Relaxed structures from a DFT study of these cases:
- an O vacancy with added S near the interface of amorphous Al2O3 on amorphous InGaZn4O7
- an O vacancy near the interface of amorphous Al2O3 on amorphous InGaZn4O7

They can include metastable forms and reference structures, such as a clean host or a free molecule. Learned potentials proposed many of the starting structures, and made any amorphous part.

A periodic cell (Al52Ga11In11O154SZn44, charge +2), relaxed in HSE06:
273
Lattice="11 0 0 0 11 0 0 0 25.5228" pbc="T T T"
O 2.157 0.336 0.017
Zn 3.547 4.409 0.047
Al 3.595 1.366 0.054
Zn 0.53 1.343 0.206
O 5.492 3.892 0.16
O 8.537 7.779 0.19
Al 10.673 4.594 0.363
Zn 2.22 7.001 0.407
Zn 10.492 7.918 0.436
Zn 5.067 8.653 0.41
Ga 6.612 0.514 0.523
O 6.97 9.748 0.614
In 7.555 5.841 0.676
O 3.182 8.857 0.801
Zn 8.607 2.32 1.426
O 2.986 5.617 1.443
O 5.993 7.207 1.437
O 3.945 1.892 1.71
O 10.409 1.566 1.845
O 6.825 1.394 2.133
O 7.735 3.975 2.086
O 10.846 4.488 2.147
O 0.863 7.61 2.096
In 7.723 8.451 2.135
In 5.678 3.198 2.225
Zn 4.461 6.499 2.387
O 8.633 6.586 2.541
Zn 1.35 5.708 2.58
Zn 2.361 8.9 2.641
Zn 10.707 10.897 2.786
O 9.519 9.365 2.952
Ga 3.053 0.965 3.058
O 1.673 10.695 3.053
Zn 0.326 2.796 3.168
O 4.9 4.828 3.316
Zn 10.496 7.719 3.534
In 8.934 4.838 3.626
O 3.805 7.896 3.628
O 6.947 9.568 3.675
Zn 6.321 0.564 3.81
O 2.165 2.453 3.805
O 4.408 10.97 3.788
O 1.959 5.486 4.448
Zn 5.198 9.036 4.447
O 5.335 2.423 4.569
Ga 8.654 10.024 4.6
O 10.195 3.412 4.704
In 3.424 3.871 4.654
O 10.293 0.162 4.777
Zn 5.758 5.802 4.804
O 0.966 8.42 4.826
O 9.939 6.339 5.005
Zn 2.628 7.319 5.095
Zn 1.111 10.385 5.141
O 7.562 5.033 5.261
O 7.649 0.43 5.351
O 6.381 7.42 5.574
Zn 4.391 0.745 5.656
In 0.368 4.89 5.721
Zn 9.426 1.59 5.85
O 8.961 8.669 5.801
Ga 8.157 6.906 5.918
O 4.658 4.719 6.048
O 2.522 0.358 6.124
In 6.46 3.321 6.147
O 4.973 9.854 6.224
In 10.796 8.065 6.562
O 1.778 3.64 6.662
O 3.327 7.774 6.838
Zn 1.491 1.715 6.902
Zn 6.621 10.779 6.901
O 8.184 2.47 7.085
Zn 5.433 8.154 7.224
O 5.438 1.474 7.303
Zn 3.033 9.72 7.29
O 0.562 6.273 7.374
O 0.935 9.504 7.45
O 10.703 1.48 7.5
O 8.695 6.928 7.742
Zn 4.712 5.163 7.918
O 6.262 4.05 8.182
Zn 2.314 6.898 8.171
O 6.744 9.478 8.329
Zn 9.711 2.824 8.466
Ga 1.924 3.857 8.522
Zn 0.052 10.829 8.511
Zn 6.912 2.278 8.595
O 5.592 6.774 8.588
Zn 4.092 1.284 8.668
Zn 7.309 5.664 8.733
O 2.346 2.087 8.889
O 3.092 5.184 8.92
Zn 10.248 5.816 8.858
O 3.868 10.39 9.029
O 8.833 4.5 9.13
In 8.314 8.483 9.286
O 0.409 4.165 9.457
O 9.489 10.19 9.52
O 2.447 7.528 10.009
Zn 5.729 10.084 9.968
O 6.585 1.07 10.102
O 9.018 2.092 10.218
O 10.347 7.249 10.201
O 1.056 10.805 10.223
Zn 5.672 7.316 10.447
O 4.476 2.658 10.476
O 7.584 6.909 10.461
Ga 8.385 0.341 10.578
In 2.832 9.579 10.718
Ga 8.561 3.795 10.818
Zn 3.384 5.782 10.837
In 1.835 1.54 10.943
Ga 0.938 7.3 11.035
O 7.403 9.8 11.097
O 4.747 8.861 11.238
Zn 10.596 9.876 11.304
Ga 5.985 2.193 11.425
O 6.834 3.811 11.436
Zn 0.411 4.342 11.419
S 3.447 3.47 11.478
O 9.6 4.92 11.832
O 3.263 0.306 11.911
O 4.951 6.201 11.948
Zn 8.957 6.875 11.86
O 1.142 8.834 12.004
O 1.573 5.845 12.071
O 9.4 0.194 12.194
O 0.477 2.543 12.157
Zn 6.41 5.238 12.738
O 9.488 8.499 12.806
Ga 10.015 1.696 13.015
Zn 4.822 7.919 12.982
Zn 7.912 9.678 12.992
O 5.639 1.525 13.141
O 8.486 2.695 13.294
Al 3.982 0.586 13.466
Zn 9.186 4.596 13.742
O 7.951 6.1 13.681
Zn 0.166 8.616 13.713
Zn 4.178 3.432 13.84
Al 2.045 6.149 13.805
O 3.084 7.581 13.844
O 6.392 8.382 14.102
Zn 1.374 2.725 14.206
O 3.13 1.841 14.272
Ga 6.991 2.349 14.293
O 0.045 1.232 14.413
O 6.056 4.031 14.355
O 2.637 4.601 14.419
O 4.208 10.047 14.415
O 10.764 4.012 14.525
O 0.614 6.836 14.603
O 7.241 10.708 14.604
O 1.289 9.723 14.875
Al 7.523 7.284 14.953
Al 2.859 8.912 14.975
Al 5.825 9.801 15.249
Al 0.318 0.028 15.592
O 7.692 1.889 15.939
O 9.04 7.821 15.882
Al 10.641 6.984 16.007
O 9.663 10.431 15.996
Al 8.075 0.197 16.063
Al 5.865 4.802 16.088
O 4.249 5.691 16.078
Al 10.834 3.912 16.232
Al 3.121 4.255 16.228
O 6.681 6.429 16.201
O 4.634 3.24 16.285
O 1.535 3.275 16.337
O 5.366 0.177 16.597
O 3.053 8.246 16.591
O 6.388 8.916 16.707
O 10.17 5.514 16.775
O 7.4 4.228 16.998
O 0.819 0.605 17.087
O 0.224 8.25 17.124
Al 9.634 9.067 17.093
Al 4.881 1.767 17.227
O 9.821 3.029 17.298
Al 3.569 6.51 17.532
Al 1.609 2 17.599
Al 7.95 2.606 17.601
Al 8.618 5.303 17.69
Al 6.424 7.444 17.804
O 7.741 10.937 17.797
O 2.889 4.824 17.907
Al 1.835 8.614 17.877
O 3.278 1.517 17.972
Al 6.078 10.226 18.02
O 6.197 2.376 18.299
O 5.063 6.492 18.486
O 7.806 6.605 18.56
O 2.409 7.199 18.683
O 9.447 9.444 18.779
O 2.181 10.033 18.822
O 1.083 2.959 18.971
O 8.81 1.892 19.086
O 5.911 8.788 19.078
Al 10.198 3.073 19.174
O 9.132 4.553 19.239
O 5.082 0.139 19.34
Al 8.923 0.148 19.319
Al 3.316 0.304 19.271
Al 2.466 4.228 19.519
Al 5.729 3.138 19.797
O 3.925 3.175 20.091
O 6.452 4.723 20.134
O 1.103 5.307 20.123
Al 9.986 8.51 20.148
Al 8.146 5.646 20.247
Al 5.182 5.945 20.166
O 0.712 8.417 20.163
O 10.654 0.265 20.299
Al 2.009 6.973 20.392
Al 1.155 10.154 20.45
O 9.275 7.022 20.528
Al 5.017 8.659 20.611
O 7.722 10.829 20.609
O 3.539 5.612 20.658
O 2.433 0.409 20.799
Al 6.074 0.376 20.917
O 10.53 3.017 20.991
O 3.288 8.351 21.01
O 5.838 2.091 21.194
O 5.845 7.186 21.234
Al 0.56 4.353 21.471
Al 10.726 1.418 21.724
O 9.508 9.213 21.705
O 5.263 10.008 21.685
Al 4.165 2.674 21.869
O 2.199 3.748 22.061
O 8.354 5.569 22.098
O 1.815 6.654 22.177
Al 8.998 7.309 22.262
Al 8.372 10.496 22.279
O 0.924 10.091 22.377
Al 3.266 5.36 22.548
Al 2.328 0.326 22.602
O 9.207 1.137 22.561
O 3.918 1.171 22.785
O 4.693 4.117 22.822
Al 2.956 8.09 22.788
O 6.804 0.342 23.018
O 1.052 1.624 22.964
O 10.777 4.811 22.998
O 7.603 7.974 23.044
Al 5.952 7.246 23.135
O 4.191 6.848 23.188
O 10.42 7.508 23.314
O 7.539 3.393 23.421
Al 8.948 4.58 23.386
Al 10.592 9.331 23.406
Al 5.037 10.583 23.416
O 3.229 9.865 23.511
Al 7.87 1.674 23.579
Al 0.805 6.37 23.692
Al 1.624 3.275 23.803
O 8.938 9.972 23.941
Al 6.024 4.237 24.006
O 2.253 5.097 24.102
O 5.724 8.892 24.123
O 6.513 5.897 24.24
O 1.918 7.883 24.253
Al 7.672 8.917 24.595
O 2.998 2.752 24.777
Al 2.099 9.59 25.037
O 5.022 0.432 25.1
O 0.373 3.172 25.124
O 0.28 9.562 25.107
O 9.058 4.741 25.16
O 7.98 1.489 25.301
O 0.327 6.159 25.45

A periodic cell (Al52Ga11In11O154SZn44, charge +1, net moment 1 μB), relaxed in HSE06:
273
Lattice="11 0 0 0 11 0 0 0 25.5228" pbc="T T T"
Al 3.643 1.333 0.004
Zn 3.561 4.356 0.03
Zn 0.574 1.325 0.166
O 5.51 3.848 0.171
O 8.593 7.752 0.181
Al 10.714 4.558 0.317
Zn 2.25 6.982 0.39
Zn 10.543 7.88 0.425
Zn 5.115 8.635 0.392
Ga 6.668 0.487 0.509
O 7.039 9.723 0.573
In 7.612 5.823 0.682
O 3.224 8.843 0.77
Zn 8.637 2.288 1.406
O 3.009 5.587 1.402
O 6.04 7.194 1.427
O 3.951 1.84 1.671
O 10.448 1.532 1.801
O 7.776 3.97 2.043
O 6.889 1.35 2.11
O 10.882 4.442 2.099
O 0.896 7.572 2.078
In 7.766 8.443 2.111
In 5.729 3.17 2.246
Zn 4.479 6.497 2.349
Zn 1.374 5.659 2.543
O 8.685 6.573 2.555
Zn 2.372 8.899 2.596
Zn 10.717 10.876 2.778
O 9.55 9.337 2.947
Ga 3.067 0.937 3.034
O 1.681 10.674 3.014
Zn 0.338 2.758 3.142
O 4.864 4.841 3.272
Zn 10.485 7.652 3.489
In 8.941 4.786 3.621
O 3.811 7.901 3.57
O 6.974 9.586 3.621
O 2.178 2.416 3.783
O 4.406 10.99 3.838
Zn 6.314 0.629 3.859
O 5.542 2.521 4.343
O 1.963 5.428 4.419
Zn 5.296 8.929 4.395
In 3.449 3.818 4.594
Ga 8.645 9.988 4.592
O 10.207 3.366 4.665
O 10.271 0.144 4.773
Zn 5.754 5.661 4.794
O 0.92 8.367 4.811
O 9.951 6.281 4.996
Zn 2.598 7.29 4.985
Zn 1.013 10.314 5.175
O 7.57 4.959 5.252
O 7.681 0.407 5.364
O 6.338 7.325 5.473
Zn 4.253 0.405 5.739
In 0.383 4.799 5.693
Ga 8.105 6.816 5.849
O 8.9 8.596 5.783
Zn 9.404 1.49 5.962
O 4.622 4.606 6.056
O 2.399 0.197 6.201
In 6.437 3.178 6.171
O 5.149 9.709 6.174
In 10.746 7.935 6.521
O 1.756 3.545 6.676
O 3.233 7.743 6.741
Zn 6.651 10.772 6.921
O 5.361 1.431 7.01
Zn 1.468 1.613 7.018
Zn 5.279 8.056 7.12
O 8.18 2.433 7.168
O 0.527 6.153 7.361
O 0.662 9.503 7.437
Zn 2.689 9.546 7.477
O 10.673 1.409 7.648
O 8.617 6.791 7.672
Zn 4.637 5.05 7.94
Zn 2.367 6.7 8.063
O 6.209 4.005 8.182
Ga 1.903 3.801 8.523
O 5.517 6.729 8.468
O 6.846 9.671 8.485
Zn 4.198 1.226 8.555
Zn 9.681 2.81 8.577
Zn 0.01 10.779 8.724
Zn 6.992 2.347 8.802
Zn 7.234 5.611 8.782
Zn 10.103 5.663 8.77
O 2.464 2.079 8.904
O 3.801 10.342 8.884
O 3.049 5.122 9.065
In 8.373 8.431 9.102
O 8.698 4.428 9.347
O 0.305 4.035 9.367
O 2.183 7.966 9.485
O 9.491 10.072 9.77
O 5.652 1.437 9.911
O 10.169 7.202 9.987
Zn 5.682 10.252 10.017
O 8.56 2.03 10.157
Zn 5.502 7.274 10.315
O 7.463 7.07 10.389
O 1.091 10.875 10.416
Ga 0.865 7.354 10.517
In 2.837 9.623 10.638
Ga 8.511 0.308 10.791
In 2.093 1.675 10.994
Ga 8.373 3.716 11.094
O 4.71 8.836 11.132
Zn 3.446 5.114 11.204
O 3.633 3.187 11.341
Zn 0.301 4.42 11.331
Ga 5.343 2.493 11.368
O 6.573 3.88 11.431
O 7.044 10.494 11.405
O 1.547 5.948 11.637
Zn 10.717 9.837 11.585
O 3.489 0.323 11.767
Zn 8.838 6.924 11.768
O 9.528 4.994 11.86
O 4.915 6.189 11.885
O 1.11 8.477 11.974
O 0.599 2.657 12.083
O 9.649 0.312 12.246
O 9.266 8.65 12.625
Zn 6.341 5.286 12.822
Zn 4.776 7.936 12.899
Ga 10.145 1.86 13.02
O 8.54 2.798 13.04
Zn 7.612 9.664 13.022
Al 1.625 7.083 13.106
O 5.588 1.724 13.167
Al 4.07 0.638 13.365
O 7.917 6.214 13.653
O 3.027 7.901 13.705
Zn 9.392 4.972 13.864
S 2.919 4.935 13.974
O 3.033 1.797 14.077
O 6.275 8.42 14.084
Ga 7.134 2.416 14.176
Zn 1.401 2.798 14.217
Zn 4.364 3.195 14.23
Zn 10.348 8.692 14.201
O 0.386 7.028 14.343
O 6.223 4.072 14.439
O 4.194 10.202 14.374
O 0.015 1.418 14.502
O 10.857 4.081 14.531
O 1.074 9.815 14.648
O 7.158 10.732 14.644
Al 2.732 9.197 14.856
Al 7.455 7.366 14.959
Al 5.716 9.855 15.299
Al 0.317 0.122 15.56
O 8.906 8.118 15.673
O 7.861 1.925 15.84
Al 8.084 0.196 16.044
O 9.701 10.492 15.987
Al 5.896 4.805 16.116
Al 0.349 6.736 16.086
O 4.194 5.639 16.161
O 6.639 6.457 16.197
O 1.658 3.061 16.3
O 4.606 3.217 16.257
Al 0.103 4.183 16.272
Al 2.956 4.288 16.444
O 1.475 5.487 16.489
O 9.964 5.732 16.519
O 3.031 8.67 16.454
O 5.369 0.211 16.625
O 6.27 8.915 16.711
O 7.418 4.256 17.006
O 0.326 8.247 17.039
Al 9.712 9.007 16.984
O 0.926 0.467 17.093
Al 4.908 1.786 17.261
O 9.993 3.246 17.261
Al 8.083 2.67 17.498
Al 1.654 1.897 17.628
Al 8.655 5.366 17.619
Al 3.571 6.268 17.729
Al 6.414 7.463 17.803
Al 1.943 8.736 17.788
O 7.751 10.911 17.769
O 3.336 1.497 18.037
Al 6.092 10.225 18.018
O 3.209 4.574 18.196
O 6.274 2.381 18.265
O 5.102 6.493 18.544
O 7.808 6.623 18.545
O 2.459 7.257 18.605
O 9.537 9.426 18.691
O 8.961 1.869 18.907
O 2.258 10.033 18.906
O 1.153 2.881 19.006
Al 10.283 3.127 19.101
O 5.98 8.793 19.1
Al 8.994 0.129 19.222
O 9.177 4.59 19.186
Al 3.394 0.308 19.34
O 5.162 0.148 19.375
Al 5.834 3.078 19.796
Al 2.559 4.08 19.759
O 6.513 4.678 20.133
O 1.145 5.319 20.058
Al 10.034 8.508 20.091
O 4.048 3.019 20.235
Al 8.184 5.656 20.196
Al 5.248 5.888 20.196
O 0.757 8.405 20.179
O 10.72 0.251 20.293
Al 2.013 6.984 20.336
O 9.341 7.012 20.488
Al 1.216 10.141 20.472
Al 5.079 8.608 20.604
O 7.842 10.83 20.567
O 3.613 5.533 20.683
Al 6.191 0.31 20.914
O 2.501 0.391 20.853
O 10.518 3.057 20.948
O 3.354 8.292 20.984
O 6.058 2.044 21.213
O 5.91 7.142 21.24
Al 0.507 4.434 21.419
Al 10.779 1.455 21.664
O 9.561 9.184 21.67
O 5.352 9.952 21.676
Al 4.44 2.554 21.93
O 2.137 3.808 21.95
O 8.379 5.573 22.054
O 1.853 6.637 22.139
Al 9.054 7.308 22.219
Al 8.48 10.498 22.246
O 0.989 10.058 22.403
O 9.281 1.145 22.543
Al 3.293 5.316 22.52
Al 2.389 0.303 22.63
O 4.037 1.095 22.809
Al 3.01 8.038 22.758
O 1.114 1.625 22.904
O 4.741 4.054 22.852
O 6.89 0.292 22.993
O 10.77 4.84 22.973
O 7.663 7.937 23.041
Al 6.009 7.207 23.131
O 4.242 6.793 23.175
O 10.465 7.492 23.294
O 7.568 3.379 23.414
Al 8.951 4.596 23.362
Al 10.657 9.299 23.401
Al 5.107 10.516 23.405
Al 7.925 1.66 23.548
O 3.302 9.804 23.483
Al 1.659 3.253 23.724
Al 0.843 6.348 23.662
O 9.014 9.95 23.913
Al 6.065 4.209 24.041
O 2.281 5.049 24.055
O 5.778 8.845 24.11
O 6.568 5.865 24.248
O 1.969 7.84 24.225
Al 7.744 8.894 24.569
O 3.037 2.715 24.71
Al 2.15 9.549 24.991
O 5.076 0.379 25.092
O 0.412 3.145 25.06
O 9.093 4.728 25.137
O 0.335 9.511 25.107
O 8.025 1.468 25.268
O 2.194 0.314 25.413
O 0.374 6.127 25.421

A periodic cell (Al52Ga11In11O154SZn44), relaxed in HSE06:
273
Lattice="11 0 0 0 11 0 0 0 25.5228" pbc="T T T"
Zn 3.552 4.366 0.044
Zn 0.58 1.326 0.203
O 5.502 3.844 0.161
O 8.596 7.746 0.179
Al 10.714 4.563 0.334
Zn 2.229 7 0.41
Zn 5.111 8.62 0.393
Ga 6.656 0.483 0.514
Zn 10.538 7.877 0.48
O 7.046 9.721 0.558
In 7.606 5.812 0.692
O 3.221 8.848 0.762
Zn 8.617 2.283 1.417
O 2.997 5.6 1.406
O 6.017 7.189 1.428
O 3.933 1.85 1.637
O 10.432 1.541 1.805
O 6.864 1.356 2.105
O 7.761 3.97 2.052
O 10.878 4.458 2.111
O 0.881 7.589 2.097
In 7.755 8.441 2.111
In 5.702 3.184 2.267
Zn 4.457 6.512 2.385
O 8.644 6.565 2.539
Zn 1.365 5.679 2.571
Zn 2.371 8.928 2.614
O 1.691 10.718 2.83
Zn 10.75 10.877 2.803
O 9.538 9.352 2.919
Ga 3.048 0.966 3.018
Zn 0.317 2.769 3.153
O 4.831 4.853 3.301
In 8.911 4.808 3.646
Zn 10.486 7.7 3.551
O 3.78 7.92 3.601
O 6.942 9.599 3.597
O 4.375 0.027 3.845
O 2.168 2.448 3.769
Zn 6.281 0.657 3.875
O 5.563 2.544 4.346
O 1.947 5.481 4.437
Zn 5.291 8.932 4.423
Ga 8.615 10.017 4.558
O 10.173 3.368 4.673
In 3.388 3.855 4.663
O 10.245 0.163 4.756
Zn 5.722 5.677 4.828
O 0.874 8.38 4.872
O 9.951 6.275 4.983
Zn 2.571 7.349 5.06
O 7.557 5.018 5.283
O 7.664 0.424 5.351
Zn 0.853 10.28 5.415
O 6.287 7.352 5.509
In 0.359 4.825 5.705
O 8.889 8.592 5.685
Zn 4.212 0.407 5.752
Zn 9.376 1.568 5.914
Ga 8.056 6.862 5.88
O 4.618 4.617 6.089
O 2.362 0.186 6.218
In 6.404 3.197 6.202
O 5.143 9.74 6.18
O 1.792 3.592 6.601
In 10.658 7.882 6.597
O 3.191 7.803 6.824
Zn 6.64 10.817 6.936
O 5.334 1.444 7.006
Zn 1.495 1.668 7.005
O 8.139 2.442 7.166
Zn 5.263 8.127 7.195
O 0.523 6.141 7.395
O 0.593 9.516 7.416
O 10.659 1.495 7.55
Zn 2.665 9.598 7.549
O 8.714 6.931 7.68
Zn 4.637 5.089 7.994
O 6.211 4.038 8.202
Zn 2.306 6.792 8.187
Ga 1.933 3.859 8.474
O 5.542 6.763 8.493
O 6.812 9.668 8.477
Zn 4.223 1.247 8.594
Zn 9.662 2.865 8.554
Zn 10.946 10.878 8.629
O 2.487 2.119 8.767
Zn 6.968 2.382 8.848
Zn 7.249 5.646 8.834
Zn 10.179 5.706 8.918
O 3.808 10.357 8.939
O 3.033 5.176 9.048
In 8.382 8.519 9.175
O 8.717 4.475 9.342
O 0.341 4.013 9.357
O 2.203 7.927 9.696
O 9.473 10.195 9.754
O 5.671 1.393 9.957
O 8.546 2.061 10.116
O 10.309 7.209 10.144
Zn 5.71 10.263 10.066
O 1.146 0.01 10.196
Zn 5.476 7.301 10.35
O 7.47 7.104 10.369
In 2.826 9.687 10.714
Ga 8.521 0.41 10.906
In 2.084 1.746 10.883
Ga 0.972 7.365 10.904
O 3.658 3.153 11.074
Ga 8.353 3.692 11.131
O 4.711 8.873 11.218
Zn 0.364 4.418 11.339
Ga 5.321 2.469 11.432
O 6.537 3.882 11.399
Zn 3.421 5.048 11.382
Zn 10.798 10.112 11.399
O 7.11 10.443 11.432
Zn 8.875 6.923 11.71
O 9.555 4.955 11.81
O 3.331 0.407 11.949
O 1.57 5.889 11.915
O 4.919 6.177 11.891
O 1.133 8.847 11.984
O 0.646 2.66 12.062
O 9.744 0.448 12.275
O 9.292 8.639 12.576
O 8.415 2.664 12.924
Zn 6.315 5.246 12.854
Zn 4.683 7.843 12.931
Zn 7.695 9.584 13.03
Ga 10.175 2.083 13.13
O 5.571 1.646 13.159
Al 4.132 0.593 13.488
O 7.975 6.257 13.576
Zn 10.875 8.572 13.591
S 3.139 4.247 13.805
Zn 9.553 5.238 13.774
O 2.935 7.553 13.847
Al 1.881 6.122 13.912
Ga 7.014 2.494 14.136
O 6.297 8.205 14.117
Zn 1.777 2.49 14.198
O 0.159 6.739 14.223
O 4.271 9.911 14.223
O 0.192 1.372 14.442
O 10.526 3.8 14.384
O 6.403 4.18 14.462
O 1.08 9.684 14.645
Al 2.715 9.021 14.716
O 7.169 10.513 14.704
O 3.107 1.167 14.751
Al 7.573 7.261 14.966
Al 5.758 9.568 15.194
Al 0.325 0.045 15.467
O 7.754 1.845 15.809
O 1.791 5.856 15.845
O 8.943 7.958 15.845
Al 8.082 0.143 16.019
Al 0.252 6.689 16.026
Al 10.85 3.853 16.072
Al 3.103 4.395 16.148
Al 5.941 4.737 16.09
O 9.742 10.522 16.07
O 4.391 5.752 16.197
Zn 3.135 0.084 16.349
O 1.573 3.272 16.264
O 4.702 3.32 16.337
O 6.917 6.356 16.325
O 2.975 9.103 16.448
O 10.112 5.473 16.596
O 5.196 0.2 16.666
O 6.081 8.827 16.754
O 1.184 0.527 16.883
O 7.447 4.145 17.047
O 0.362 8.178 17.038
Al 9.759 8.979 16.962
Al 4.966 1.889 17.241
O 9.995 2.884 17.219
Al 8.068 2.558 17.495
Al 8.552 5.41 17.534
Al 1.63 2.067 17.551
Al 3.697 6.201 17.742
O 7.681 10.85 17.739
Al 1.927 8.726 17.819
Al 6.467 7.431 17.858
O 3.321 1.529 17.981
O 3.061 4.599 18.038
Al 6.008 10.192 18.011
O 6.308 2.292 18.32
O 2.573 7.27 18.536
O 5.178 6.449 18.622
O 7.856 6.617 18.645
O 9.554 9.403 18.679
O 2.231 10.096 18.881
O 8.891 1.816 18.987
O 1.134 2.872 19.007
Al 10.245 3.056 19.086
O 9.211 4.542 19.074
O 6.03 8.785 19.136
Al 8.931 0.07 19.219
O 5.101 0.112 19.397
Al 3.359 0.382 19.373
Al 2.568 4.106 19.658
Al 5.87 3.048 19.816
O 1.187 5.324 20.03
O 0.807 8.409 20.097
Al 10.068 8.454 20.063
O 4.043 3.013 20.165
O 6.569 4.627 20.167
Al 8.287 5.591 20.175
O 10.713 0.246 20.29
Al 5.316 5.848 20.26
Al 2.077 6.977 20.304
O 9.493 6.916 20.502
Al 1.199 10.156 20.479
O 3.638 5.518 20.644
Al 5.098 8.584 20.612
O 7.8 10.782 20.568
Al 6.157 0.283 20.925
O 2.471 0.406 20.878
O 10.513 3.063 20.93
O 3.367 8.273 20.962
O 6.005 2.013 21.231
O 5.929 7.133 21.274
Al 0.54 4.426 21.391
O 9.548 9.142 21.621
Al 10.756 1.46 21.655
O 5.335 9.927 21.691
Al 4.372 2.561 21.909
O 2.167 3.789 21.947
O 8.4 5.549 22.041
O 1.866 6.629 22.113
Al 9.076 7.288 22.204
Al 8.478 10.466 22.23
O 0.976 10.042 22.402
O 9.256 1.129 22.517
Al 3.294 5.306 22.508
Al 2.358 0.309 22.674
Al 3.019 8.026 22.749
O 4.007 1.099 22.813
O 4.748 4.057 22.817
O 1.079 1.638 22.896
O 6.884 0.264 22.994
O 10.796 4.811 22.959
O 7.685 7.915 23.042
Al 6.021 7.196 23.145
O 4.247 6.779 23.163
O 10.481 7.478 23.281
O 7.571 3.365 23.407
Al 8.964 4.579 23.362
Al 10.669 9.274 23.422
Al 5.101 10.496 23.411
Al 7.913 1.639 23.544
O 3.305 9.781 23.466
Al 1.639 3.265 23.726
Al 0.857 6.34 23.66
O 9.029 9.931 23.889
Al 6.061 4.196 24.031
O 2.277 5.057 24.042
O 5.785 8.824 24.11
O 6.574 5.849 24.245
O 1.975 7.827 24.212
Al 7.755 8.883 24.567
O 3.039 2.739 24.688
Al 2.153 9.539 24.982
O 5.068 0.369 25.083
O 0.421 3.151 25.082
O 9.099 4.724 25.133
O 0.341 9.488 25.117
O 2.186 0.332 25.28
O 8.018 1.456 25.264
O 0.373 6.13 25.42
Al 3.64 1.345 25.491
